Relaxed point defects in AlF3 (Cmcm)

Each is one defect in a periodic cell, named by the atoms that it adds and removes. Nearby atoms may have rearranged, and its site needn't be the most stable one. Unless it was free, the lattice is the bulk crystal's, which may come from another functional.

One interstitial Ag atom (AgAl48F144, atomic moments summing to 0.5 μB), relaxed in r2SCAN:
193
Lattice="0 11.9358 -7.0835 0 11.9358 7.0835 13.8531 0 -7.0835" pbc="T T T"
F 10.39 9.383 -10.874
F 12.58 10.68 -10.845
Al 12.122 8.952 -10.626
Al 12.121 14.916 -10.627
F 8.198 13.19 -10.403
F 12.581 13.189 -10.403
F 10.389 14.486 -10.376
F 8.846 9.215 -8.856
F 11.934 9.217 -8.856
F 6.918 11.61 -8.857
F 8.465 15.195 -8.859
F 12.314 15.193 -8.859
F 10.389 17.578 -8.856
F 9.111 7.212 -7.304
F 11.667 7.212 -7.306
F 6.921 8.511 -7.334
F 5.645 13.19 -7.302
F 8.184 13.199 -7.314
F 12.594 13.199 -7.312
F 3.461 14.49 -7.334
F 10.389 14.505 -7.338
F 9.118 19.161 -7.304
F 11.662 19.16 -7.304
Al 12.121 2.981 -7.083
Al 10.389 5.962 -7.083
Al 5.192 8.95 -7.084
Al 8.652 8.938 -7.089
Al 12.128 8.938 -7.088
Al 0.002 11.935 -7.083
Al 6.917 11.936 -7.088
Al 5.192 14.92 -7.085
Al 8.653 14.927 -7.089
Al 12.126 14.928 -7.089
Al 10.389 17.905 -7.085
Al 12.122 20.887 -7.083
F 9.118 4.707 -6.861
F 11.661 4.707 -6.862
F 1.273 10.678 -6.864
F 5.647 10.678 -6.864
F 8.181 10.666 -6.88
F 12.599 10.665 -6.877
F 9.114 16.654 -6.868
F 11.665 16.654 -6.869
F 12.581 22.615 -6.866
F 3.462 9.38 -6.834
F 10.39 9.358 -6.847
F 6.921 15.354 -6.839
F 8.85 2.708 -5.313
F 11.93 2.709 -5.313
F 3.464 6.292 -5.313
F 10.39 6.292 -5.313
F 1.54 8.68 -5.313
F 5.386 8.68 -5.313
F 8.467 8.68 -5.314
F 12.314 8.677 -5.313
Ag 10.39 12.003 -5.303
F -0.001 12.259 -5.313
F 6.921 12.257 -5.313
F 1.922 14.649 -5.314
F 5.004 14.651 -5.313
F 8.832 14.672 -5.313
F 11.946 14.674 -5.314
F 10.39 18.229 -5.313
F 8.468 20.619 -5.314
F 12.313 20.618 -5.313
F 6.927 3.413 -3.794
F 2.193 4.711 -3.764
F 4.738 4.712 -3.764
F 9.118 4.708 -3.767
F 11.661 4.707 -3.768
F 3.462 9.38 -3.792
F 10.39 9.358 -3.778
F 1.272 10.678 -3.765
F 5.648 10.678 -3.764
F -0.001 15.347 -3.793
F 6.921 15.356 -3.787
F 2.19 16.647 -3.764
F 4.734 16.648 -3.764
F 9.113 16.655 -3.759
F 11.665 16.654 -3.759
F 8.199 22.615 -3.763
F 8.18 10.666 -3.749
F 12.6 10.666 -3.75
Al 5.196 2.984 -3.543
Al 8.658 2.982 -3.544
Al 3.464 5.966 -3.542
Al 10.39 5.962 -3.544
Al 1.731 8.95 -3.542
Al 5.192 8.949 -3.542
Al 8.652 8.938 -3.539
Al 12.128 8.938 -3.539
Al 0.001 11.935 -3.543
Al 6.917 11.937 -3.539
Al 1.73 14.919 -3.543
Al 5.191 14.921 -3.542
Al 8.652 14.929 -3.538
Al 12.127 14.927 -3.539
Al 3.463 17.902 -3.542
Al 10.39 17.906 -3.542
Al 5.196 20.885 -3.543
Al 8.658 20.887 -3.543
F 5.653 1.256 -3.323
F 2.191 7.222 -3.321
F 4.735 7.222 -3.321
F 9.113 7.213 -3.321
F 11.667 7.213 -3.321
F 0 8.521 -3.294
F 6.921 8.511 -3.293
F 1.273 13.191 -3.322
F 5.646 13.192 -3.323
F 8.184 13.2 -3.311
F 12.595 13.199 -3.312
F 3.461 14.49 -3.294
F 10.389 14.507 -3.288
F 2.193 19.158 -3.32
F 4.737 19.157 -3.322
F 9.117 19.16 -3.322
F 11.662 19.161 -3.321
F 6.927 20.456 -3.294
F 1.541 3.254 -1.771
F 5.385 3.252 -1.772
F 3.464 5.641 -1.771
F 1.923 9.219 -1.772
F 5.003 9.22 -1.771
F 8.846 9.216 -1.771
F 11.934 9.217 -1.771
F 0.008 11.609 -1.773
F 6.918 11.61 -1.77
F 1.541 15.189 -1.773
F 5.385 15.188 -1.771
F 8.465 15.194 -1.768
F 12.313 15.193 -1.768
F 3.463 17.577 -1.771
F 10.389 17.577 -1.771
F 1.923 21.155 -1.77
F 5.003 21.156 -1.772
F 0.005 8.51 -0.251
F 3.465 14.49 -0.25
F 10.39 14.486 -0.251
F 1.273 1.256 -0.219
F 2.192 7.222 -0.22
F 4.737 7.222 -0.22
F 6.927 8.521 -0.249
F 1.28 13.192 -0.22
F 5.653 13.191 -0.219
F 8.198 13.19 -0.222
F 12.581 13.19 -0.222
F 2.19 19.157 -0.22
F 4.734 19.158 -0.221
F 0 20.456 -0.249
Al 1.731 2.984 0
Al 3.464 5.966 -0.001
Al 1.735 8.949 -0.001
Al 5.195 8.95 0
Al 8.658 8.952 0
Al 0.01 11.936 -0.004
Al 6.925 11.935 0
Al 1.734 14.921 -0.002
Al 5.195 14.919 0
Al 8.658 14.916 0.001
Al 3.464 17.902 -0.001
Al 1.731 20.885 0
F 2.19 4.712 0.219
F 4.734 4.711 0.219
F 3.465 9.38 0.25
F 10.39 9.383 0.247
F 1.279 10.678 0.218
F 5.654 10.678 0.22
F 8.199 10.68 0.217
F 0.005 15.355 0.245
F 2.192 16.648 0.219
F 4.737 16.647 0.219
F -0.001 3.413 0.25
F 6.927 15.348 0.25
F 3.463 6.292 1.77
F 1.542 8.681 1.771
F 5.388 8.679 1.77
F 0.008 12.257 1.77
F 6.927 12.259 1.77
F 1.922 14.65 1.77
F 5.004 14.65 1.77
F 3.465 9.38 3.292
F 1.281 10.679 3.322
F 5.654 10.678 3.319
F 0.005 15.354 3.297
Al 1.735 8.95 3.542
Al 0.011 11.936 3.543
Al 6.925 11.935 3.54
Al 1.735 14.92 3.542
F 0.006 8.512 3.791
F 1.281 13.191 3.763
F 3.465 14.49 3.79
F 0.006 11.611 5.313

One interstitial C atom (Al18CF54, charge +2), loosely relaxed in r2SCAN:
73
Lattice="3.4633 -5.9679 -7.0835 3.4633 5.9679 -7.0835 6.9266 0 7.0835" pbc="T T T"
F 6.952 0.335 -12.319
F 5.74 -1.366 -10.904
Al 6.681 0.024 -10.611
C 8.906 0.039 -10.538
F 5.609 1.326 -10.367
F 9.578 0.121 -9.464
F 5.023 -2.691 -8.876
F 6.859 -0.266 -8.881
F 5.333 3.297 -8.865
F 4.665 -4.696 -7.303
F 6.867 -3.414 -7.288
F 8.132 1.269 -7.32
F 5.587 1.289 -7.225
Al 5.132 -2.974 -7.1
Al 8.598 -2.966 -7.087
Al 13.786 0.012 -7.11
Al 5.137 3.035 -7.093
Al 8.601 2.996 -7.083
Al 6.865 0.032 -7.03
F 3.414 -2.528 -6.871
F 8.129 -1.236 -6.878
F 6.871 3.439 -6.865
F 4.695 4.762 -6.867
F 5.617 -1.249 -6.817
F 5.26 -3.306 -5.258
F 8.444 -3.275 -5.323
F 6.949 0.416 -5.277
F 8.741 2.752 -5.303
F 4.94 2.906 -5.226
F 5.641 -1.083 -3.866
F 3.442 -2.586 -3.78
F 10.364 -2.561 -3.767
F 8.208 -1.271 -3.821
F 6.804 3.406 -3.723
Al 8.632 -2.993 -3.554
Al 5.186 -2.68 -3.603
Al 7.045 0.013 -3.524
Al 5.172 2.71 -3.494
Al 8.618 3.027 -3.53
F 6.81 -3.381 -3.367
F 9.01 -4.718 -3.319
F 8.217 1.299 -3.274
F 3.437 2.483 -3.327
F 10.343 2.607 -3.302
F 5.671 1.134 -3.19
F 4.942 -2.851 -1.868
F 5.198 3.387 -1.86
F 8.743 -2.723 -1.785
F 6.972 -0.404 -1.792
F 8.434 3.324 -1.769
F 5.623 1.298 -0.338
F 8.146 1.274 -0.259
F 9.058 -4.704 -0.174
F 6.858 -3.409 -0.234
F 10.348 2.59 -0.218
Al 8.597 -2.963 0.003
Al 6.882 0.015 -0.023
Al 8.601 2.997 0
F 5.576 -1.238 0.121
F 6.858 3.449 0.186
F 8.134 -1.249 0.257
F 9.079 4.725 0.295
F 6.814 0.357 1.748
F 8.448 -3.245 1.786
F 8.757 2.659 1.768
F 2.745 0.02 2.614
F 5.541 -1.22 3.29
F 8.142 -1.205 3.287
Al 8.579 -2.899 3.535
Al 6.832 0.008 3.521
Al 8.599 2.898 3.533
F 8.123 1.223 3.797
F 6.823 -0.339 5.299

One interstitial C atom (Al18CF54, charge +4), loosely relaxed in r2SCAN:
73
Lattice="3.4633 -5.9679 -7.0835 3.4633 5.9679 -7.0835 6.9266 0 7.0835" pbc="T T T"
F 7.244 -0.031 -12.567
F 5.645 -1.216 -11.009
F 5.721 1.334 -10.907
Al 6.904 0.008 -10.736
F 8.187 1.213 -10.473
F 10.578 -0.347 -9.807
F 5.107 -2.702 -8.985
F 6.606 -0.028 -8.94
F 5.484 3.015 -8.682
F 4.68 -4.822 -7.505
F 8.23 -1.236 -7.48
F 6.921 -3.535 -7.431
F 7.728 1.566 -7.286
Al 5.195 -3.079 -7.22
Al 6.896 -0.133 -7.159
Al 4.886 2.435 -7.192
F 3.462 -2.567 -7.041
F 5.747 -1.434 -6.885
F 5.412 0.89 -6.868
F 5.082 3.219 -5.679
F 5.225 -3.423 -5.446
F 8.384 -2.774 -5.435
F 7.293 -0.031 -5.41
F 8.782 2.693 -5.322
F 5.614 -1.326 -3.99
F 5.781 1.396 -4.014
F 6.926 3.76 -3.933
C 7.397 5.105 -3.853
F 10.326 -2.463 -3.821
Al 5.207 -3.047 -3.693
Al 8.619 -2.976 -3.654
Al 1.825 -2.921 -3.683
Al 12.033 -2.887 -3.679
F 3.488 -2.463 -3.734
Al 6.828 -0.111 -3.66
F 3.368 2.473 -3.675
Al 4.999 2.918 -3.653
Al 8.893 2.548 -3.59
F 6.916 -3.54 -3.503
F 4.692 4.647 -3.528
F 8.081 -1.325 -3.331
F 8.156 1.075 -3.32
F 10.556 2.402 -3.34
F 5.419 2.793 -1.954
F 8.512 3.228 -2.025
F 8.88 -3.238 -1.876
F 5.124 -2.751 -1.865
F 6.372 -0.045 -1.911
F 8.014 -1.304 -0.391
F 7.994 1.255 -0.414
F 10.172 2.241 -0.407
F 6.964 -3.611 -0.243
Al 5.369 -3.061 -0.157
Al 10.209 -5.834 -0.101
Al 8.669 -2.938 -0.126
Al 6.777 -0.026 -0.144
Al 8.513 2.934 -0.142
Al 5.143 2.977 -0.117
F 6.876 3.531 -0.048
F 9.411 4.531 -0.016
F 8.99 -4.698 0.204
F 5.489 -1.349 0.18
F 5.585 1.254 0.156
F 8.638 2.747 1.61
F 8.404 -2.741 1.668
F 7.143 -0.09 1.673
F 3.546 -0.228 2.183
F 5.312 -1.152 3.135
F 5.687 1.26 3.19
Al 7.049 0.153 3.431
F 8.037 -1.301 3.693
F 8.242 1.332 3.672
F 6.568 -0.033 5.178

One interstitial C atom (Al18CF54, charge -2), loosely relaxed in r2SCAN:
73
Lattice="3.4633 -5.9679 -7.0835 3.4633 5.9679 -7.0835 6.9266 0 7.0835" pbc="T T T"
F 6.943 0.353 -12.376
F 5.66 -1.217 -10.849
Al 5.201 -2.922 -10.636
Al 6.985 0.123 -10.452
F 5.532 1.256 -10.455
C 8.251 1.427 -9.712
F 9.484 0.56 -9.498
F 4.959 -2.701 -8.853
F 5.355 3.267 -8.907
F 6.74 -0.624 -8.74
Al 8.458 2.495 -7.985
F 5.59 1.189 -7.36
F 4.701 -4.725 -7.337
F 6.871 -3.436 -7.347
Al 5.123 -2.998 -7.079
Al 5.217 2.953 -7.138
F 6.99 3.181 -7.079
Al 6.853 -0.076 -7.047
Al 13.832 0.001 -7.043
F 8.272 0.997 -7.049
F 4.752 4.693 -6.892
F 3.371 -2.625 -6.84
F 5.523 -1.282 -6.759
F 8.082 -1.358 -6.735
F 5.056 2.725 -5.351
F 5.349 -3.311 -5.346
F 8.509 -3.315 -5.324
F 6.808 0.396 -5.307
F 8.881 2.701 -5.249
F 5.649 -1.182 -3.985
F 3.368 -2.512 -3.925
F 10.4 -2.489 -3.821
F 8.257 -1.156 -3.832
F 6.893 3.472 -3.767
F 4.681 4.718 -3.789
Al 5.157 -2.898 -3.579
Al 8.674 -2.905 -3.573
Al 6.901 0.038 -3.563
Al 5.185 3.037 -3.555
Al 8.637 3.018 -3.609
F 6.972 -3.174 -3.352
F 9.122 -4.639 -3.296
F 5.617 1.301 -3.298
F 8.144 1.293 -3.281
F 3.451 2.56 -3.326
F 10.358 2.605 -3.221
F 4.94 -2.006 -1.918
F 8.872 -2.66 -1.795
F 6.928 -0.32 -1.809
F 5.321 3.304 -1.768
F 8.442 3.273 -1.779
F 6.797 -3.395 -0.504
F 5.636 1.285 -0.29
F 10.38 2.545 -0.252
F 9.041 -4.734 -0.222
F 8.162 1.249 -0.227
Al 8.514 -3.006 -0.054
Al 6.847 -0.038 0
Al 5.155 2.964 -0.013
Al 8.63 2.971 -0.03
F 8.175 -1.26 0.191
F 6.899 3.43 0.225
F 9.117 4.698 0.225
F 5.625 -1.161 0.31
F 8.302 -3.264 1.713
F 6.937 0.409 1.781
F 8.828 2.726 1.754
F 8.148 -1.228 3.294
F 5.613 -1.183 3.367
Al 8.598 -2.982 3.481
Al 6.893 0.043 3.54
F 8.187 1.303 3.765
F 6.916 -0.292 5.326

One interstitial C atom (Al18CF54, charge -1, atomic moments summing to 0.5 μB), loosely relaxed in r2SCAN:
73
Lattice="3.4633 -5.9679 -7.0835 3.4633 5.9679 -7.0835 6.9266 0 7.0835" pbc="T T T"
F 6.788 0.317 -12.432
F 5.6 -1.277 -10.858
Al 6.907 -0.023 -10.612
F 5.562 1.244 -10.416
C 8.386 1.133 -10.25
F 9.461 0.446 -9.646
F 5.362 3.282 -8.865
F 4.978 -2.727 -8.849
F 6.772 -0.51 -8.817
F 6.914 -3.392 -7.359
F 5.626 1.258 -7.363
F 4.715 -4.708 -7.283
F 8.143 1.3 -7.338
Al 5.18 -2.965 -7.065
Al 8.638 -2.961 -7.104
Al 6.896 0.002 -7.122
Al 13.815 0.013 -7.083
Al 5.171 2.979 -7.099
F 8.193 -1.234 -6.869
F 4.688 4.701 -6.853
F 3.443 -2.553 -6.812
F 5.605 -1.232 -6.821
F 6.887 3.438 -6.815
F 5.423 -3.19 -5.332
F 8.469 -3.226 -5.326
F 6.922 0.356 -5.34
F 4.986 2.597 -5.348
F 8.834 2.72 -5.335
F 4.599 4.552 -3.901
F 10.411 -2.551 -3.831
F 3.437 -2.535 -3.813
F 5.655 -1.214 -3.803
F 8.286 -1.168 -3.795
F 6.893 3.406 -3.83
Al 8.695 -2.924 -3.551
Al 6.937 -0.001 -3.568
Al 5.165 2.938 -3.571
Al 8.629 3.01 -3.568
Al 5.212 -2.973 -3.499
Al 1.739 2.974 -3.543
F 9.116 -4.673 -3.33
F 5.655 1.239 -3.312
F 8.186 1.281 -3.332
F 3.437 2.46 -3.286
F 10.358 2.595 -3.308
F 7.012 -3.192 -3.232
F 8.931 -2.644 -1.772
F 6.932 -0.324 -1.779
F 5.366 3.251 -1.797
F 8.432 3.268 -1.794
F 4.984 -2.446 -1.719
F 9.084 -4.692 -0.276
F 6.906 -3.362 -0.29
F 10.362 2.555 -0.284
F 5.638 1.269 -0.232
F 8.184 1.266 -0.243
Al 8.644 -2.966 -0.021
Al 5.164 -2.941 -0.028
Al 6.911 0.013 -0.007
Al 8.638 2.993 -0.021
F 8.195 -1.23 0.218
F 6.91 3.418 0.234
F 9.074 4.716 0.174
F 5.65 -1.217 0.303
F 8.427 -3.249 1.746
F 6.93 0.366 1.765
F 8.852 2.704 1.75
F 8.163 -1.25 3.301
F 5.612 -1.223 3.302
Al 8.655 -2.992 3.525
Al 6.899 0.014 3.534
F 8.184 1.251 3.759
F 6.912 -0.315 5.305

One interstitial C atom (Al18CF54, charge +1, atomic moments summing to 0.6 μB), loosely relaxed in r2SCAN:
73
Lattice="3.4633 -5.9679 -7.0835 3.4633 5.9679 -7.0835 6.9266 0 7.0835" pbc="T T T"
F 6.937 0.371 -12.364
F 5.502 -1.294 -10.901
Al 6.736 -0.119 -10.666
F 5.688 1.274 -10.391
C 8.635 0.983 -10.142
F 9.606 0.394 -9.647
F 4.988 -2.711 -8.87
F 6.873 -0.349 -8.885
F 5.377 3.271 -8.87
F 8.164 1.275 -7.409
F 4.715 -4.712 -7.302
F 6.902 -3.401 -7.327
F 5.624 1.252 -7.329
Al 5.172 -2.986 -7.101
Al 8.64 -2.967 -7.1
Al 6.89 0.011 -7.073
Al 13.828 0.004 -7.096
Al 5.165 2.988 -7.097
F 8.178 -1.225 -6.893
F 6.902 3.416 -6.854
F 4.712 4.722 -6.86
F 3.451 -2.551 -6.826
F 5.639 -1.259 -6.832
F 5.356 -3.292 -5.279
F 8.434 -3.224 -5.325
F 6.965 0.402 -5.327
F 4.989 2.687 -5.327
F 8.815 2.708 -5.322
F 3.465 -2.587 -3.8
F 10.379 -2.585 -3.823
F 8.223 -1.198 -3.785
F 5.621 -1.102 -3.85
F 6.889 3.454 -3.799
F 4.613 4.671 -3.837
Al 8.671 -2.937 -3.562
Al 5.208 -2.756 -3.585
Al 5.167 2.961 -3.558
Al 6.971 0.067 -3.548
Al 8.633 3.022 -3.544
F 9.054 -4.696 -3.34
F 6.912 -3.247 -3.311
F 5.672 1.283 -3.299
F 8.214 1.303 -3.29
F 3.433 2.538 -3.304
F 10.369 2.577 -3.299
F 4.975 -2.693 -1.813
F 8.846 -2.699 -1.782
F 6.912 -0.336 -1.796
F 5.338 3.305 -1.795
F 8.448 3.322 -1.776
F 6.896 -3.402 -0.276
F 8.174 1.27 -0.265
F 10.367 2.571 -0.274
F 9.093 -4.705 -0.21
F 5.634 1.276 -0.249
Al 5.17 -2.958 0.006
Al 8.64 -2.969 -0.007
Al 6.908 0.019 -0.019
Al 8.636 2.992 -0.009
F 5.625 -1.238 0.195
F 8.172 -1.248 0.216
F 6.905 3.431 0.239
F 9.106 4.722 0.27
F 8.449 -3.255 1.77
F 6.9 0.347 1.756
F 8.83 2.662 1.756
F 5.611 -1.231 3.283
F 8.174 -1.241 3.308
Al 8.623 -2.959 3.533
Al 6.88 0.009 3.526
Al 8.625 2.917 3.526
F 8.167 1.225 3.783
F 6.868 -0.327 5.303

One interstitial C atom (Al18CF54, charge +3, atomic moments summing to 0.7 μB), loosely relaxed in r2SCAN:
73
Lattice="3.4633 -5.9679 -7.0835 3.4633 5.9679 -7.0835 6.9266 0 7.0835" pbc="T T T"
F 6.937 0.414 -12.443
F 9.486 -0.037 -11.399
Al 5.114 3.06 -10.396
C 9.043 0.359 -10.231
F 5.559 1.265 -9.975
F 7.86 -0.243 -9.94
F 9.893 0.196 -9.265
F 4.896 -2.636 -8.907
F 5.402 3.432 -8.734
F 4.709 -4.686 -7.379
F 6.863 -3.381 -7.394
F 8.12 1.21 -7.287
F 5.629 1.267 -7.275
Al 5.143 -2.962 -7.131
Al 8.608 -2.986 -7.114
Al 5.162 3.019 -6.989
Al 8.622 2.961 -7.043
F 5.607 -1.201 -6.942
F 8.075 -1.22 -6.916
F 3.376 -2.603 -6.799
Al 6.854 0.057 -6.827
F 6.905 3.382 -6.751
F 4.723 4.752 -6.77
F 8.354 -3.288 -5.372
F 5.31 -3.224 -5.302
F 8.83 2.669 -5.263
F 6.835 0.444 -5.154
F 4.945 2.739 -5.214
F 11.861 2.015 -5.031
Al 12.481 0.479 -4.403
F 12.152 -1.096 -3.951
F 10.302 -2.614 -3.892
F 3.404 -2.794 -3.777
F 8.144 -1.259 -3.846
F 6.822 3.399 -3.761
F 5.569 -1.144 -3.726
Al 8.597 -3.008 -3.636
Al 12.012 -2.986 -3.576
Al 5.182 -2.804 -3.57
Al 5.178 2.79 -3.466
Al 8.595 3.022 -3.502
Al 6.955 -0.001 -3.418
F 9.06 -4.719 -3.316
F 6.846 -3.374 -3.337
F 3.417 2.926 -3.312
F 8.164 1.289 -3.219
F 10.339 2.597 -3.162
F 5.581 1.161 -3.119
F 8.792 -2.657 -1.873
F 4.945 -2.885 -1.807
F 5.322 3.36 -1.803
F 7.001 -0.447 -1.717
F 8.4 3.333 -1.743
F 9.099 -4.716 -0.28
F 5.643 1.267 -0.303
F 6.908 -3.474 -0.199
Al 8.622 -2.984 -0.182
F 8.179 1.248 -0.214
F 10.371 2.618 -0.234
Al 6.899 -0.009 0.021
Al 8.609 2.992 0.004
F 5.619 -1.287 0.182
F 6.867 3.439 0.261
F 9.095 4.779 0.271
F 8.136 -1.366 0.352
F 6.865 0.36 1.757
F 8.835 2.734 1.769
F 8.172 -1.306 3.198
F 5.6 -1.246 3.29
Al 6.88 0.006 3.492
F 8.194 1.244 3.75
F 6.946 -0.4 5.245
Al 6.959 -0.009 6.96

One interstitial Ni atom (Al18F54Ni, charge +2, atomic moments summing to 2 μB), loosely relaxed in r2SCAN:
73
Lattice="3.4633 -5.9679 -7.0835 3.4633 5.9679 -7.0835 6.9266 0 7.0835" pbc="T T T"
F 6.98 0.288 -12.407
F 5.71 -1.246 -10.835
Al 6.886 0.066 -10.607
F 5.649 1.299 -10.407
F 8.218 1.254 -10.445
F 5 -2.708 -8.862
F 7.001 -0.319 -8.865
F 5.424 3.322 -8.918
F 6.943 -3.398 -7.354
F 4.757 -4.717 -7.287
F 5.669 1.243 -7.349
F 8.185 1.298 -7.282
Al 5.14 2.885 -7.269
Al 5.21 -2.961 -7.091
Al 6.967 -0.019 -7.071
Al 8.661 -2.981 -7.015
F 5.676 -1.238 -6.884
F 3.488 -2.541 -6.819
F 8.226 -1.248 -6.813
F 6.898 3.506 -6.818
F 4.838 4.733 -6.839
F 5.438 -3.258 -5.324
F 8.441 -3.305 -5.281
F 6.906 0.363 -5.315
F 5.089 2.839 -5.327
F 8.807 2.783 -5.32
Ni 6.126 4.57 -5.321
F 3.489 -2.543 -3.846
F 10.39 -2.535 -3.827
F 5.669 -1.241 -3.763
F 8.223 -1.243 -3.796
F 6.898 3.51 -3.822
F 4.838 4.734 -3.802
Al 5.216 -2.961 -3.559
Al 6.961 -0.019 -3.551
Al 8.667 -2.971 -3.525
Al 12.089 -2.963 -3.549
Al 8.739 2.985 -3.52
Al 5.141 2.888 -3.37
F 9.128 -4.701 -3.275
F 6.933 -3.395 -3.253
F 5.66 1.246 -3.315
F 8.179 1.308 -3.345
F 3.453 2.56 -3.282
F 10.433 2.574 -3.293
F 4.959 -2.716 -1.775
F 8.888 -2.644 -1.778
F 6.956 -0.31 -1.779
F 8.439 3.277 -1.779
F 5.42 3.311 -1.721
F 9.114 -4.674 -0.259
F 6.964 -3.397 -0.284
F 10.375 2.563 -0.288
F 5.654 1.273 -0.242
F 8.202 1.284 -0.214
Al 10.346 -5.9 -0.042
Al 5.281 -2.986 -0.04
Al 8.692 -2.929 -0.026
Al 6.938 0.026 -0.009
Al 8.624 3.007 0.01
F 5.63 -1.238 0.199
F 8.195 -1.228 0.238
F 9.168 4.72 0.2
F 6.923 3.436 0.298
F 8.468 -3.265 1.73
F 6.879 0.351 1.762
F 8.896 2.748 1.768
F 5.635 -1.236 3.326
F 8.196 -1.23 3.261
Al 8.689 -2.934 3.456
Al 6.939 0.03 3.528
F 8.21 1.273 3.742
F 6.986 -0.348 5.309

One interstitial Ni atom (Al18F54Ni, charge +4, atomic moments summing to 2 μB), loosely relaxed in r2SCAN:
73
Lattice="3.4633 -5.9679 -7.0835 3.4633 5.9679 -7.0835 6.9266 0 7.0835" pbc="T T T"
F 6.806 0.382 -12.383
F 5.594 -1.262 -10.837
F 8.241 1.16 -10.554
Al 6.734 -0.016 -10.475
F 5.64 1.304 -10.271
F 5.012 -2.778 -8.858
F 6.99 -0.406 -8.814
F 5.366 3.365 -8.822
F 6.926 -3.442 -7.33
F 5.69 1.219 -7.345
F 8.221 1.25 -7.293
Al 13.673 -0.021 -7.22
F 4.777 -4.807 -7.137
Al 5.225 -2.927 -7.12
Al 5.244 2.91 -7.093
Al 6.974 -0.013 -7.033
F 3.505 -2.614 -6.817
F 5.687 -1.268 -6.782
F 8.22 -1.277 -6.813
F 6.933 3.441 -6.843
F 4.781 4.854 -6.654
Ni 5.255 -5.684 -5.298
F 5.459 -3.469 -5.309
F 8.469 -3.299 -5.318
F 6.959 0.373 -5.294
F 5.067 2.709 -5.319
F 8.838 2.733 -5.307
F 4.771 4.845 -3.958
F 3.508 -2.607 -3.796
F 10.396 -2.584 -3.799
F 5.689 -1.268 -3.832
F 8.215 -1.271 -3.776
F 6.927 3.444 -3.77
Al 8.678 -2.997 -3.538
Al 1.745 -2.933 -3.531
Al 5.229 -2.929 -3.503
Al 6.961 0.001 -3.547
Al 5.231 2.915 -3.546
Al 8.678 2.994 -3.536
F 9.14 -4.728 -3.308
F 6.932 -3.445 -3.299
F 5.664 1.223 -3.292
F 8.212 1.271 -3.305
F 3.488 2.645 -3.344
F 10.411 2.59 -3.302
F 5.003 -2.768 -1.77
F 8.859 -2.684 -1.771
F 6.945 -0.375 -1.786
F 5.343 3.313 -1.806
F 8.508 3.266 -1.769
F 9.092 -4.689 -0.305
F 8.231 1.237 -0.264
F 5.665 1.256 -0.271
F 6.944 -3.389 -0.227
F 10.429 2.641 -0.215
Al 5.215 -2.992 0.006
Al 8.668 -2.955 0.008
Al 6.944 0.002 -0.026
Al 5.208 2.985 -0.019
Al 8.659 2.951 -0.001
F 5.658 -1.248 0.202
F 8.226 -1.24 0.238
F 6.933 3.385 0.217
F 9.077 4.701 0.236
F 6.918 0.36 1.737
F 8.522 -3.286 1.779
F 8.835 2.682 1.759
F 8.234 -1.239 3.25
F 5.661 -1.241 3.299
Al 6.959 -0.007 3.493
Al 8.649 2.946 3.521
F 8.233 1.227 3.756
F 6.996 -0.384 5.28

One interstitial Ni atom (Al18F54Ni), relaxed in r2SCAN:
73
Lattice="3.4633 -5.9679 -7.0835 3.4633 5.9679 -7.0835 6.9266 0 7.0835" pbc="T T T"
F 6.92 0.321 -12.401
F 5.653 -1.258 -10.846
Al 6.931 -0.004 -10.628
Al 5.2 2.981 -10.624
F 5.652 1.248 -10.408
F 8.2 1.251 -10.407
F 5.004 -2.713 -8.851
F 6.927 -0.329 -8.855
F 5.381 3.24 -8.849
F 4.743 -4.717 -7.298
F 6.929 -3.404 -7.335
F 5.649 1.243 -7.307
F 8.207 1.242 -7.306
Al 5.191 -2.974 -7.08
Al 8.666 -2.974 -7.08
Al 6.928 -0.004 -7.084
Al 13.844 -0.002 -7.085
Al 5.191 2.966 -7.085
Al 8.666 2.966 -7.086
F 5.652 -1.252 -6.864
F 8.204 -1.252 -6.865
F 4.752 4.716 -6.862
F 3.462 -2.555 -6.834
F 6.928 3.386 -6.82
F 5.38 -3.245 -5.315
F 8.477 -3.244 -5.314
F 6.928 0.322 -5.314
F 4.995 2.702 -5.316
F 8.862 2.703 -5.316
F 3.465 -2.56 -3.792
F 10.393 -2.556 -3.789
F 5.658 -1.26 -3.761
F 8.201 -1.256 -3.758
F 6.927 3.402 -3.796
F 4.736 4.707 -3.762
Al 5.195 -2.988 -3.541
Al 8.659 -2.988 -3.542
Al 6.925 -0.002 -3.54
Al 1.734 2.979 -3.541
Al 5.196 2.981 -3.543
Al 8.658 2.981 -3.545
F 9.121 -4.714 -3.321
F 6.929 -3.413 -3.293
F 5.655 1.254 -3.324
F 8.203 1.25 -3.323
F 10.391 2.549 -3.294
F 3.464 2.555 -3.292
F 5.01 -2.728 -1.766
F 8.85 -2.709 -1.769
F 6.933 -0.328 -1.765
F 5.39 3.252 -1.767
F 8.467 3.252 -1.771
F 6.931 -3.415 -0.253
F 10.389 2.554 -0.253
F 9.116 -4.715 -0.227
F 5.647 1.25 -0.212
F 8.204 1.252 -0.221
Al 8.661 -2.987 -0.001
Al 6.939 -0.002 0.001
Al 8.658 2.98 -0.002
Ni 3.463 -0.018 0.079
F 5.645 -1.254 0.221
F 8.199 -1.26 0.225
F 6.931 3.412 0.248
F 9.122 4.707 0.219
F 8.469 -3.264 1.769
F 6.932 0.32 1.769
F 8.851 2.709 1.768
F 5.661 -1.262 3.324
F 8.199 -1.262 3.319
Al 6.929 -0.004 3.543
F 8.199 1.253 3.759
F 6.929 -0.332 5.317
